Relaxed surfaces of Rh3Se8 (R-3)

Miller indices refer to the conventional cell with roughly a = 8.5 Å, c = 10.3 Å. A slab's termination, or an adsorbate's site, needn't be the most stable one. Unless it was free, the lattice is the bulk crystal's, which may come from another functional.

A (10-11) slab (6 Rh and 16 Se atoms), relaxed in r2SCAN with the first 11 atoms held:
22
Lattice="6.0199 0 0 -0.0793 6.0194 0 0 0 24.801" pbc="T T F"
Se 3.611 2.098 5.903
Se 5.069 5.12 5.926
Rh 5.799 2.908 6.697
Rh 2.863 5.899 6.73
Se 2.123 3.596 7.116
Se 0.58 0.583 7.263
Se 5.174 3.578 8.946
Se 3.599 0.576 8.975
Rh 5.822 5.899 9.654
Se 2.103 5.203 10.333
Se 0.528 2.2 10.362
Se 5.108 5.155 11.939
Se 3.543 2.167 11.99
Rh 5.868 2.871 12.679
Rh 2.806 5.878 12.656
Se 0.596 0.575 13.378
Se 2.155 3.567 13.387
Se 3.573 0.475 15.025
Se 5.18 3.483 15.056
Rh 5.87 5.836 15.515
Se 2.083 5.132 16.327
Se 0.45 2.031 16.407

A (10-11) slab with H added as an adsorbate (1 H, 6 Rh and 16 Se atoms), relaxed in r2SCAN with the first 11 atoms held:
23
Lattice="6.0199 0 0 -0.0793 6.0194 0 0 0 24.801" pbc="T T F"
Se 3.611 2.098 5.903
Se 5.069 5.12 5.926
Rh 5.799 2.908 6.697
Rh 2.863 5.899 6.73
Se 2.123 3.596 7.116
Se 0.58 0.583 7.263
Se 5.174 3.578 8.946
Se 3.599 0.576 8.975
Rh 5.822 5.899 9.654
Se 2.103 5.203 10.333
Se 0.528 2.2 10.362
Se 3.548 2.182 12.002
Se 5.114 5.18 11.97
Rh 5.874 2.879 12.678
Rh 2.793 5.886 12.659
Se 0.588 0.599 13.353
Se 2.152 3.587 13.4
Se 5.153 3.468 15.045
Se 3.488 0.447 15.081
Rh 5.771 5.812 15.635
Se 1.983 5.124 16.363
Se 0.276 2.049 16.513
H 5.313 5.41 17.062

A (10-11) slab with H added as an adsorbate (1 H, 6 Rh and 16 Se atoms), relaxed in r2SCAN with the first 11 atoms held:
23
Lattice="6.0199 0 0 -0.0793 6.0194 0 0 0 24.801" pbc="T T F"
Se 0.4 2.009 5.899
Se 2.032 5.102 5.976
Rh 5.817 5.809 6.781
Se 3.523 0.451 7.268
Se 5.131 3.456 7.254
Se 0.547 0.554 8.913
Se 2.114 3.548 8.951
Rh 5.822 2.849 9.638
Rh 2.772 5.859 9.638
Se 3.509 2.15 10.325
Se 5.076 5.144 10.362
Se 0.497 2.197 11.959
Se 2.049 5.198 11.974
Rh 5.758 5.887 12.654
Se 3.542 0.555 13.328
Se 5.093 3.554 13.289
Se 0.523 0.551 15.031
Se 2.089 3.551 15.119
Rh 2.832 5.868 15.565
Rh 5.782 2.868 15.671
Se 3.537 2.088 16.389
Se 5.044 5.102 16.397
H 0.152 2.529 17.146

A (10-11) slab with O2H added as an adsorbate (1 H, 2 O, 6 Rh and 16 Se atoms), relaxed in r2SCAN with the first 11 atoms held:
25
Lattice="6.0199 0 0 -0.0793 6.0194 0 0 0 24.801" pbc="T T F"
Se 0.4 2.009 5.899
Se 2.032 5.102 5.976
Rh 5.817 5.809 6.781
Se 3.523 0.451 7.268
Se 5.131 3.456 7.254
Se 0.547 0.554 8.913
Se 2.114 3.548 8.951
Rh 5.822 2.849 9.638
Rh 2.772 5.859 9.638
Se 3.509 2.15 10.325
Se 5.076 5.144 10.362
Se 0.506 2.192 11.955
Se 2.055 5.197 11.965
Rh 5.766 5.883 12.657
Se 3.552 0.568 13.311
Se 5.113 3.544 13.337
Se 0.535 0.576 14.991
Se 2.121 3.594 15.042
Rh 2.833 5.909 15.541
Rh 5.811 2.927 15.632
Se 3.518 2.15 16.36
Se 5.039 5.16 16.357
O 0.287 2.325 17.5
O 0.938 3.356 18.246
H 0.221 3.663 18.821

A (10-11) slab with O2H added as an adsorbate (1 H, 2 O, 6 Rh and 16 Se atoms), relaxed in r2SCAN with the first 11 atoms held:
25
Lattice="6.0199 0 0 -0.0793 6.0194 0 0 0 24.801" pbc="T T F"
Se 3.611 2.098 5.903
Se 5.069 5.12 5.926
Rh 5.799 2.908 6.697
Rh 2.863 5.899 6.73
Se 2.123 3.596 7.116
Se 0.58 0.583 7.263
Se 5.174 3.578 8.946
Se 3.599 0.576 8.975
Rh 5.822 5.899 9.654
Se 2.103 5.203 10.333
Se 0.528 2.2 10.362
Se 3.542 2.202 11.996
Se 5.111 5.189 11.967
Rh 5.869 2.894 12.678
Rh 2.794 5.899 12.651
Se 0.588 0.602 13.392
Se 2.151 3.602 13.4
Se 3.52 0.515 15.016
Se 5.169 3.517 15.013
Rh 5.805 5.89 15.617
Se 0.401 2.143 16.429
Se 2.056 5.276 16.401
O 5.015 5.397 17.393
H 5.713 3.867 18.237
O 5.929 4.815 18.299
